Relaxed structures: NaGaGeS4

In NaGaGeS4, one Ge atom in 4 was replaced by B or Al. All runs used one cell of 28 atoms, in which the atoms and the lattice relaxed.

NaGaGeS4 (I-4), relaxed in PBEsol:
{"group": "I-4", "cell": {"a": 6.197, "c": 8.686}, "sites": [["Ga", "2b", 0, 0, 0.5], ["Ge", "2d", 0, 0.5, 0.75], ["Na", "2a", 0, 0, 0], ["S", "8g", 0.1968, 0.7584, 0.6392]]}

NaGaGeS4 (I-4), relaxed in r2SCAN+rVV10:
{"group": "I-4", "cell": {"a": 6.185, "c": 8.632}, "sites": [["Ga", "2b", 0, 0, 0.5], ["Ge", "2d", 0, 0.5, 0.75], ["Na", "2a", 0, 0, 0], ["S", "8g", 0.1974, 0.7575, 0.6387]]}

NaGaGeS4 (I-4), relaxed in CAM-B3LYP:
{"group": "I-4", "cell": {"a": 6.166, "c": 9.119}, "sites": [["Ga", "2b", 0, 0, 0.5], ["Ge", "2d", 0, 0.5, 0.75], ["Na", "2a", 0, 0, 0], ["S", "8g", 0.1913, 0.2481, 0.6339]]}

B substituting for Ge in NaGaGeS4 (I-4), 1 in 4, spin-polarized, relaxed in r2SCAN:
{"group": "I-4", "cell": {"a": 8.712, "c": 17.517}, "sites": [["B", "2d", 0, 0.5, 0.75], ["Ga", "8g", 0.2366, 0.7404, 0.6288], ["Ge", "2a", 0, 0, 0], ["Ge", "2b", 0, 0, 0.5], ["Ge", "2c", 0, 0.5, 0.25], ["Na", "8g", 0.24, 0.2559, 0.127], ["S", "8g", 0.0186, 0.3112, 0.8069], ["S", "8g", 0.0208, 0.7735, 0.5571], ["S", "8g", 0.0374, 0.2698, 0.3029], ["S", "8g", 0.0415, 0.779, 0.0599]]}

B substituting for Ge in NaGaGeS4 (I-4), 1 in 4, spin-polarized, relaxed in PBEsol:
{"group": "I-4", "cell": {"a": 8.69, "c": 17.311}, "sites": [["B", "2d", 0, 0.5, 0.75], ["Ga", "8g", 0.2358, 0.7394, 0.6293], ["Ge", "2a", 0, 0, 0], ["Ge", "2b", 0, 0, 0.5], ["Ge", "2c", 0, 0.5, 0.25], ["Na", "8g", 0.2385, 0.2571, 0.1263], ["S", "8g", 0.0167, 0.3099, 0.8059], ["S", "8g", 0.0198, 0.7705, 0.5562], ["S", "8g", 0.0377, 0.2672, 0.3018], ["S", "8g", 0.0431, 0.7758, 0.0584]]}

B substituting for Ge in NaGaGeS4 (I-4), 1 in 4, spin-polarized, relaxed in r2SCAN+rVV10:
{"group": "I-4", "cell": {"a": 8.667, "c": 17.262}, "sites": [["B", "2d", 0, 0.5, 0.75], ["Ga", "8g", 0.2367, 0.7402, 0.6289], ["Ge", "2a", 0, 0, 0], ["Ge", "2b", 0, 0, 0.5], ["Ge", "2c", 0, 0.5, 0.25], ["Na", "8g", 0.2398, 0.2569, 0.1258], ["S", "8g", 0.0168, 0.3091, 0.8067], ["S", "8g", 0.0203, 0.7705, 0.5561], ["S", "8g", 0.0364, 0.267, 0.3021], ["S", "8g", 0.0411, 0.7758, 0.0588]]}

B substituting for Ge in NaGaGeS4 (I-4), 1 in 4, spin-polarized, relaxed in CAM-B3LYP:
{"group": "I-4", "cell": {"a": 8.625, "c": 18.209}, "sites": [["B", "2d", 0, 0.5, 0.75], ["Ga", "8g", 0.2364, 0.7418, 0.6283], ["Ge", "2a", 0, 0, 0], ["Ge", "2b", 0, 0, 0.5], ["Ge", "2c", 0, 0.5, 0.25], ["Na", "8g", 0.2416, 0.2541, 0.1279], ["S", "8g", 0.0198, 0.3136, 0.8074], ["S", "8g", 0.0201, 0.7758, 0.5583], ["S", "8g", 0.0356, 0.2723, 0.3047], ["S", "8g", 0.0397, 0.7818, 0.0615]]}

Al substituting for Ge in NaGaGeS4 (I-4), 1 in 4, spin-polarized, relaxed in r2SCAN:
{"group": "I-4", "cell": {"a": 8.784, "c": 17.659}, "sites": [["Al", "2d", 0, 0.5, 0.75], ["Ga", "8g", 0.2453, 0.7508, 0.1247], ["Ge", "2a", 0, 0, 0], ["Ge", "2b", 0, 0, 0.5], ["Ge", "2c", 0, 0.5, 0.25], ["Na", "8g", 0.2471, 0.75, 0.8771], ["S", "8g", 0.0292, 0.2769, 0.308], ["S", "8g", 0.0295, 0.7721, 0.0537], ["S", "8g", 0.0322, 0.2757, 0.8093], ["S", "8g", 0.0333, 0.7767, 0.5571]]}

Al substituting for Ge in NaGaGeS4 (I-4), 1 in 4, spin-polarized, relaxed in PBEsol:
{"group": "I-4", "cell": {"a": 8.789, "c": 17.208}, "sites": [["Al", "2d", 0, 0.5, 0.75], ["Ga", "8g", 0.2454, 0.7512, 0.1249], ["Ge", "2a", 0, 0, 0], ["Ge", "2b", 0, 0, 0.5], ["Ge", "2c", 0, 0.5, 0.25], ["Na", "8g", 0.243, 0.7486, 0.8726], ["S", "8g", 0.0277, 0.7697, 0.0533], ["S", "8g", 0.0282, 0.2746, 0.3075], ["S", "8g", 0.0324, 0.7739, 0.5566], ["S", "8g", 0.0356, 0.2692, 0.8044]]}

Al substituting for Ge in NaGaGeS4 (I-4), 1 in 4, spin-polarized, relaxed in r2SCAN+rVV10:
{"group": "I-4", "cell": {"a": 8.767, "c": 17.161}, "sites": [["Al", "2d", 0, 0.5, 0.75], ["Ga", "8g", 0.2457, 0.7512, 0.125], ["Ge", "2a", 0, 0, 0], ["Ge", "2b", 0, 0, 0.5], ["Ge", "2c", 0, 0.5, 0.25], ["Na", "8g", 0.2446, 0.7497, 0.8742], ["S", "8g", 0.0278, 0.2746, 0.3075], ["S", "8g", 0.0281, 0.7696, 0.0532], ["S", "8g", 0.0315, 0.7741, 0.5569], ["S", "8g", 0.0336, 0.2699, 0.8058]]}

Al substituting for Ge in NaGaGeS4 (I-4), 1 in 4, spin-polarized, relaxed in CAM-B3LYP:
{"group": "I-4", "cell": {"a": 8.683, "c": 18.599}, "sites": [["Al", "2d", 0, 0.5, 0.75], ["Ga", "8g", 0.2461, 0.7495, 0.1235], ["Ge", "2a", 0, 0, 0], ["Ge", "2b", 0, 0, 0.5], ["Ge", "2c", 0, 0.5, 0.25], ["Na", "8g", 0.2481, 0.7498, 0.3775], ["S", "8g", 0.0284, 0.7755, 0.0559], ["S", "8g", 0.0297, 0.2841, 0.8139], ["S", "8g", 0.0309, 0.2785, 0.3081], ["S", "8g", 0.0321, 0.7793, 0.558]]}
